Relaxed structures: Fm-3m MgS(100) on P213 ZrOS(100)

5 cells of MgS(100) on 2 of ZrOS(100), with [031] along [011]; the film is strained by −1.4% and −1.4% in the plane and +1.1% along its normal. The learned potential PET-MAD placed the film on the substrate, for up to three pairs of terminations. DFT then relaxed up to 6 Å on each side of the interface, with the rest of the substrate held and the rest of the film rigid, and the same atoms of each slab alone.

The interface (35 Mg, 28 O, 63 S and 28 Zr atoms), relaxed in r2SCAN+rVV10:
154
Lattice="5.708 5.708 0 -5.708 5.708 0 0 0 50.4" pbc="T T F"
S -2.281 5.129 6.949
S 3.427 5.129 6.949
O -4.871 6.284 6.851
O 0.837 6.284 6.851
Zr -0.854 1.415 7.019
Zr -0.854 7.123 7.019
S 0.43 3.29 7.956
O -2.413 8.038 8
O 3.295 8.038 8
S 0.43 8.998 7.956
Zr -3.823 6.669 8.49
Zr 1.885 6.669 8.49
Zr -1.813 3.849 9.264
Zr -1.813 9.557 9.264
S -0.495 0.503 9.714
S -0.495 6.211 9.714
O -3.371 5.128 9.789
O 2.337 5.128 9.789
S -3.315 8.073 10.81
S 2.393 8.073 10.81
O -0.539 3.416 10.859
O -0.539 9.124 10.859
Zr -4.658 4.66 11.327
Zr 1.05 4.66 11.327
Zr -1.022 1.832 12.116
Zr -1.022 7.54 12.116
O 0.54 0.54 12.598
O 0.54 6.248 12.598
S -2.381 5.235 12.665
S 3.327 5.235 12.665
S 0.473 3.327 13.611
S 0.473 9.035 13.611
O -2.314 2.314 13.678
O -2.314 8.022 13.678
Zr -3.876 6.73 14.16
Zr 1.832 6.73 14.16
Zr -1.832 3.876 14.97
Zr 3.876 3.876 14.97
S -0.473 0.473 15.519
O -3.394 5.168 15.452
O 2.314 5.168 15.452
S -0.473 6.181 15.519
S 2.381 2.381 16.465
O -0.54 3.394 16.532
S 2.381 8.089 16.465
O -0.54 9.102 16.532
Zr -4.686 4.686 17.014
Zr 1.022 4.686 17.014
Zr -1.022 1.832 17.824
Zr -1.022 7.54 17.824
O 0.54 0.54 18.306
O 0.54 6.248 18.306
S -2.381 5.235 18.373
S 3.327 5.235 18.373
S 0.473 3.327 19.319
S 0.473 9.035 19.319
O -2.314 2.314 19.386
O -2.314 8.022 19.386
Zr -3.876 6.73 19.869
Zr 1.832 6.73 19.869
Zr -1.812 3.855 20.704
Zr 3.871 3.898 20.656
O -3.381 5.146 21.141
S -0.481 0.512 21.227
O 2.301 5.172 21.151
S -0.468 6.15 21.196
S 2.361 2.371 22.133
S 2.376 8.086 22.246
O -0.539 9.12 22.181
O -0.544 3.409 22.313
Zr -4.69 4.722 22.694
Zr 1.037 4.682 22.739
Zr -1.015 7.524 23.417
Zr -1.045 1.887 23.662
O 0.455 0.546 24.015
S -2.442 5.199 24.139
S 3.279 5.29 24.05
O 0.459 6.212 24.059
O -2.227 8.088 24.9
S 0.525 9.076 24.924
S 0.611 3.335 25.064
Zr -3.778 6.91 25.285
Zr 1.852 6.936 25.405
O 3.597 7.784 25.456
Mg -1.655 9.6 26.036
S 0.321 0.595 27.391
S 2.381 5.267 27.463
Mg 3.834 7.541 27.591
S -2.265 7.387 27.69
Mg 1.194 3.017 27.844
S 1.421 8.347 27.803
S -1.022 4.113 27.929
Mg -3.346 4.973 28
Mg -0.017 6.347 28.097
Mg 0.134 0.522 30.436
S 1.298 2.867 30.383
Mg 2.518 5.133 30.421
S 3.628 7.38 30.376
Mg -2.147 7.475 30.388
Mg 1.289 8.523 30.403
S -0.973 9.689 30.425
Mg -1.007 3.97 30.453
S -3.305 5.14 30.465
S 0.161 6.258 30.509
S 0.159 0.56 33.048
Mg 1.301 2.843 33.048
S -0.983 3.985 33.048
Mg -3.266 5.126 33.048
S 2.442 5.126 33.048
Mg 0.159 6.268 33.048
S -2.124 7.41 33.048
Mg 3.584 7.41 33.048
S 1.301 8.551 33.048
Mg -0.983 9.693 33.048
Mg 0.159 0.56 35.666
S 1.301 2.843 35.666
Mg -0.983 3.985 35.666
S -3.266 5.126 35.666
Mg 2.442 5.126 35.666
S 0.159 6.268 35.666
Mg -2.124 7.41 35.666
S 3.584 7.41 35.666
Mg 1.301 8.551 35.666
S -0.983 9.693 35.666
S 0.159 0.56 38.285
Mg 1.301 2.843 38.285
S -0.983 3.985 38.285
Mg -3.266 5.126 38.285
S 2.442 5.126 38.285
Mg 0.159 6.268 38.285
S -2.124 7.41 38.285
Mg 3.584 7.41 38.285
S 1.301 8.551 38.285
Mg -0.983 9.693 38.285
S 1.299 2.842 40.87
S -3.267 5.125 40.87
S 0.157 6.267 40.87
S 3.582 7.409 40.87
S -0.984 9.692 40.87
Mg 0.159 0.559 40.955
Mg -0.983 3.984 40.955
Mg 2.442 5.125 40.955
Mg -2.124 7.409 40.955
Mg 1.3 8.55 40.955
Mg 1.301 2.84 43.395
Mg -3.265 5.123 43.395
Mg 0.16 6.265 43.395
Mg 3.584 7.406 43.395
Mg -0.982 9.69 43.395
S 0.157 0.558 43.585
S -0.984 3.983 43.585
S 2.441 5.125 43.585
S -2.126 7.408 43.585
S 1.299 8.549 43.585

The strained slab of Fm-3m MgS(100) alone (35 Mg and 35 S atoms), relaxed in r2SCAN+rVV10:
70
Lattice="5.708 5.708 0 -5.708 5.708 0 0 0 30.24" pbc="T T F"
S 0.16 0.56 7.191
S -0.982 3.984 7.191
S 2.443 5.126 7.191
S -2.123 7.409 7.191
S 1.302 8.551 7.191
Mg 1.301 2.843 7.383
Mg -3.265 5.126 7.383
Mg 0.16 6.268 7.383
Mg 3.585 7.409 7.383
Mg -0.982 9.693 7.383
Mg 0.16 0.56 9.837
Mg -0.981 3.985 9.837
Mg 2.443 5.127 9.837
Mg -2.123 7.41 9.837
Mg 1.302 8.551 9.837
S 1.302 2.843 9.902
S -3.265 5.127 9.902
S 0.16 6.268 9.902
S 3.585 7.41 9.902
S -0.981 9.693 9.902
S 0.16 0.561 12.501
Mg 1.302 2.845 12.501
S -0.981 3.986 12.501
Mg -3.264 5.128 12.501
S 2.444 5.128 12.501
Mg 0.161 6.269 12.501
S -2.123 7.411 12.501
Mg 3.585 7.411 12.501
S 1.302 8.553 12.501
Mg -0.981 9.694 12.501
Mg 0.16 0.561 15.12
S 1.302 2.845 15.12
Mg -0.981 3.986 15.12
S -3.264 5.128 15.12
Mg 2.444 5.128 15.12
S 0.161 6.269 15.12
Mg -2.123 7.411 15.12
S 3.585 7.411 15.12
Mg 1.302 8.553 15.12
S -0.981 9.694 15.12
S 0.16 0.561 17.738
Mg 1.302 2.845 17.738
S -0.981 3.986 17.738
Mg -3.264 5.128 17.738
S 2.444 5.128 17.738
Mg 0.161 6.269 17.738
S -2.123 7.411 17.738
Mg 3.585 7.411 17.738
S 1.302 8.553 17.738
Mg -0.981 9.694 17.738
S 1.301 2.844 20.323
S -3.266 5.127 20.323
S 0.159 6.268 20.323
S 3.584 7.41 20.323
S -0.983 9.693 20.323
Mg 0.16 0.56 20.409
Mg -0.981 3.985 20.409
Mg 2.443 5.127 20.409
Mg -2.123 7.41 20.409
Mg 1.302 8.552 20.409
Mg 1.303 2.841 22.848
Mg -3.264 5.125 22.848
Mg 0.161 6.266 22.848
Mg 3.586 7.408 22.848
Mg -0.981 9.691 22.848
S 0.159 0.56 23.039
S -0.983 3.984 23.039
S 2.442 5.126 23.039
S -2.124 7.409 23.039
S 1.3 8.551 23.039

The interface (35 Mg, 28 O, 63 S and 28 Zr atoms), relaxed in r2SCAN+rVV10:
154
Lattice="5.708 5.708 0 -5.708 5.708 0 0 0 51.2" pbc="T T F"
S -3.13 8.063 6.804
S 2.578 8.063 6.804
O -0.296 3.293 6.962
O -0.296 9.001 6.962
Zr 1.189 4.28 7.647
Zr 1.189 9.988 7.647
Zr -1.046 1.896 8.195
Zr -1.046 7.604 8.195
O -5.16 6.179 8.466
O 0.548 6.179 8.466
S -2.275 5.222 8.717
S 3.433 5.222 8.717
O -2.269 2.306 9.815
S 0.511 3.268 9.805
O -2.269 8.014 9.815
S 0.511 8.976 9.805
Zr -3.879 6.698 10.1
Zr 1.829 6.698 10.1
Zr -1.859 3.899 11.077
Zr 3.849 3.899 11.077
O -3.409 5.192 11.481
O 2.299 5.192 11.481
S -0.448 0.463 11.556
S -0.448 6.171 11.556
S 2.381 2.381 12.524
S 2.381 8.089 12.524
O -0.54 3.394 12.591
O -0.54 9.102 12.591
Zr -4.686 4.686 13.073
Zr 1.022 4.686 13.073
Zr -1.022 1.832 13.882
Zr -1.022 7.54 13.882
O 0.54 0.54 14.364
S -2.381 5.235 14.432
S 3.327 5.235 14.432
O 0.54 6.248 14.364
O -2.314 2.314 15.445
S 0.473 3.327 15.378
O -2.314 8.022 15.445
S 0.473 9.035 15.378
Zr -3.876 6.73 15.927
Zr 1.832 6.73 15.927
Zr -1.832 3.876 16.736
Zr 3.876 3.876 16.736
O -3.394 5.168 17.219
O 2.314 5.168 17.219
S -0.473 0.473 17.286
S -0.473 6.181 17.286
S 2.381 2.381 18.232
S 2.381 8.089 18.232
O -0.54 3.394 18.299
O -0.54 9.102 18.299
Zr -4.686 4.686 18.781
Zr 1.022 4.686 18.781
Zr -1.022 1.832 19.59
Zr -1.022 7.54 19.59
O 0.54 0.54 20.073
S -2.381 5.235 20.14
S 3.327 5.235 20.14
O 0.54 6.248 20.073
S 0.45 3.318 21.12
S 0.465 9.033 21.084
O -2.31 2.33 21.185
O -2.309 8.024 21.177
Zr -3.873 6.726 21.627
Zr 1.84 6.749 21.588
Zr -1.87 3.848 22.536
Zr -1.802 9.561 22.496
O 2.299 5.146 22.796
O -3.444 5.14 22.895
S -0.499 6.145 22.894
S 5.225 6.159 22.94
S -3.354 8.045 23.991
S 2.272 8.057 23.982
O -0.534 9.051 24.065
O -0.59 3.316 24.175
Zr 1.029 4.632 24.311
Zr -4.723 4.74 24.521
Zr -1.24 1.597 25.233
Zr -0.989 7.288 25.175
S 3.144 5.158 25.674
O 0.361 5.915 25.71
S -2.572 5.353 25.811
O 0.147 0.315 25.857
S 0.11 8.589 27.168
Mg 1.489 6.158 27.397
S -1.69 2.158 27.713
Mg 5.039 5.306 27.664
Mg -2.678 4.493 28.197
S 2.797 4.236 28.713
S -0.51 5.456 28.747
S -4.196 6.442 28.682
Mg 0.538 3.091 28.814
Mg -1.902 7.638 28.751
S -2.931 4.118 31.075
Mg 2.766 4.279 31.239
Mg -4.111 6.407 31.214
S 0.442 3.02 31.297
S 5.055 5.316 31.319
Mg -0.618 5.363 31.257
S 1.63 6.535 31.347
S -1.784 7.649 31.268
Mg -1.826 1.853 31.42
Mg 0.51 8.776 31.447
S -1.799 1.911 33.919
Mg 0.484 3.053 33.919
Mg -2.941 4.194 33.919
S 2.767 4.194 33.919
S -0.658 5.336 33.919
Mg 5.05 5.336 33.919
S -4.082 6.478 33.919
Mg 1.626 6.478 33.919
Mg -1.799 7.619 33.919
S 0.484 8.761 33.919
Mg -1.799 1.911 36.538
S 0.484 3.053 36.538
S -2.941 4.194 36.538
Mg 2.767 4.194 36.538
Mg -0.658 5.336 36.538
S 5.05 5.336 36.538
Mg -4.082 6.478 36.538
S 1.626 6.478 36.538
S -1.799 7.619 36.538
Mg 0.484 8.761 36.538
S -1.799 1.911 39.156
Mg 0.484 3.053 39.156
Mg -2.941 4.194 39.156
S 2.767 4.194 39.156
S -0.658 5.336 39.156
Mg 5.05 5.336 39.156
S -4.082 6.478 39.156
Mg 1.626 6.478 39.156
Mg -1.799 7.619 39.156
S 0.484 8.761 39.156
S 0.483 3.051 41.741
S -2.942 4.193 41.741
S 5.049 5.334 41.741
S 1.625 6.476 41.741
S -1.8 7.618 41.741
Mg -1.8 1.911 41.827
Mg 2.766 4.194 41.827
Mg -0.659 5.336 41.827
Mg -4.083 6.477 41.827
Mg 0.483 8.761 41.827
Mg 0.481 3.053 44.266
Mg -2.944 4.195 44.266
Mg 5.047 5.336 44.266
Mg 1.622 6.478 44.266
Mg -1.803 7.62 44.266
S -1.801 1.909 44.456
S 2.765 4.192 44.456
S -0.659 5.334 44.456
S -4.084 6.476 44.456
S 0.482 8.759 44.456

The interface (35 Mg, 28 O, 63 S and 28 Zr atoms), relaxed in r2SCAN+rVV10:
154
Lattice="5.708 5.708 0 -5.708 5.708 0 0 0 51.2" pbc="T T F"
S -0.158 0.614 6.586
S -0.158 6.322 6.586
O -0.412 3.346 7.604
O -0.412 9.054 7.604
Zr 0.767 4.808 8.137
Zr 0.767 10.515 8.137
Zr -0.911 1.88 8.764
Zr -0.911 7.588 8.764
S -2.48 5.301 9.117
S 3.228 5.301 9.117
O 0.475 0.588 9.493
O 0.475 6.296 9.493
O -2.372 2.386 10.236
O -2.372 8.094 10.236
S 0.463 3.357 10.397
S 0.463 9.065 10.397
Zr -3.829 6.763 10.889
Zr 1.879 6.763 10.889
Zr -1.824 3.859 11.63
Zr -1.824 9.567 11.63
O -3.378 5.158 12.113
O 2.33 5.158 12.113
S -0.499 6.185 12.23
S 5.209 6.185 12.23
S 2.381 2.381 13.146
S 2.381 8.089 13.146
O -0.54 3.394 13.213
O -0.54 9.102 13.213
Zr -4.686 4.686 13.696
Zr 1.022 4.686 13.696
Zr -1.022 1.832 14.505
Zr -1.022 7.54 14.505
O 0.54 0.54 14.987
O 0.54 6.248 14.987
S -2.381 5.235 15.054
S 3.327 5.235 15.054
S 0.473 3.327 16
S 0.473 9.035 16
O -2.314 2.314 16.067
O -2.314 8.022 16.067
Zr -3.876 6.73 16.55
Zr 1.832 6.73 16.55
Zr -1.832 3.876 17.359
Zr 3.876 3.876 17.359
O -3.394 5.168 17.841
O 2.314 5.168 17.841
S -0.473 0.473 17.908
S -0.473 6.181 17.908
S 2.381 2.381 18.854
O -0.54 3.394 18.921
S 2.381 8.089 18.854
O -0.54 9.102 18.921
Zr -4.686 4.686 19.404
Zr 1.022 4.686 19.404
Zr -1.022 1.832 20.213
Zr -1.022 7.54 20.213
O 0.54 0.54 20.695
O 0.54 6.248 20.695
S -2.381 5.235 20.762
S 3.327 5.235 20.762
O -2.353 2.371 21.718
S 0.459 3.35 21.713
S 0.481 9.021 21.716
O -2.289 7.991 21.875
Zr 1.894 6.647 22.226
Zr -3.905 6.751 22.271
Zr -1.951 3.946 23.011
Zr -1.708 9.51 23.212
S 5.071 6.234 23.351
O 2.366 5.03 23.587
O -3.463 5.276 23.666
S -0.327 6.275 23.659
S 2.309 7.992 24.38
O -0.655 3.337 24.497
S -3.4 7.99 24.839
O -0.517 9.38 24.882
Zr 1.02 4.529 25.063
Zr -5.024 5.557 25.222
Zr 0.183 7.554 25.933
Zr -1.694 2.702 26.175
O 1.611 6.049 26.308
O -0.296 1.188 26.466
S -1.235 5.18 26.489
S 1.601 9.471 26.78
Mg 2.161 5.92 28.367
Mg 0.026 1.295 28.59
S 1.089 3.682 28.694
S -0.071 7.296 28.656
S -2.191 2.452 28.774
S 4.441 4.833 28.832
Mg -1.171 4.924 28.932
S -3.437 6.067 29.005
Mg -2.389 8.33 29.061
Mg 1.039 9.55 29.104
Mg 1.099 3.735 31.423
Mg 4.481 4.942 31.429
S 2.196 6.03 31.442
S -0.039 1.465 31.512
Mg -2.295 2.541 31.497
S -1.175 4.878 31.463
Mg -3.483 6.053 31.518
S 1.117 9.427 31.536
Mg -0.023 7.157 31.556
S -2.291 8.325 31.551
Mg -0.04 1.458 34.118
S -2.324 2.599 34.118
S 1.101 3.741 34.118
Mg -1.182 4.882 34.118
S 4.526 4.882 34.118
S -3.465 6.024 34.118
Mg 2.243 6.024 34.118
S -0.04 7.165 34.118
Mg -2.324 8.307 34.118
Mg 1.101 9.449 34.118
S -0.04 1.458 36.736
Mg -2.324 2.599 36.736
Mg 1.101 3.741 36.736
S -1.182 4.882 36.736
Mg 4.526 4.882 36.736
Mg -3.465 6.024 36.736
S 2.243 6.024 36.736
Mg -0.04 7.165 36.736
S -2.324 8.307 36.736
S 1.101 9.449 36.736
Mg -0.04 1.458 39.355
S -2.324 2.599 39.355
S 1.101 3.741 39.355
Mg -1.182 4.882 39.355
S 4.526 4.882 39.355
S -3.465 6.024 39.355
Mg 2.243 6.024 39.355
S -0.04 7.165 39.355
Mg -2.324 8.307 39.355
Mg 1.101 9.449 39.355
S -0.042 1.456 41.94
S -1.183 4.881 41.94
S 2.241 6.023 41.94
S -2.325 8.306 41.94
S 1.1 9.448 41.94
Mg -2.324 2.598 42.025
Mg 1.101 3.74 42.025
Mg 4.526 4.881 42.025
Mg -3.465 6.023 42.025
Mg -0.041 7.165 42.025
Mg -0.04 1.454 44.465
Mg -1.181 4.879 44.465
Mg 2.243 6.021 44.465
Mg -2.323 8.304 44.465
Mg 1.102 9.445 44.465
S -2.325 2.597 44.655
S 1.099 3.739 44.655
S 4.524 4.88 44.655
S -3.467 6.022 44.655
S -0.042 7.164 44.655
